Relaxed crystal structures

CsCaFe4P4 (P4/mmm), relaxed in r2SCAN:
{"group": "P4/mmm", "cell": {"a": 3.871, "c": 12.264}, "sites": [["Cs", "1a", 0, 0, 0], ["Ca", "1d", 0.5, 0.5, 0.5], ["Fe", "4i", 0, 0.5, 0.2981], ["P", "2g", 0, 0, 0.3957], ["P", "2h", 0.5, 0.5, 0.2]]}
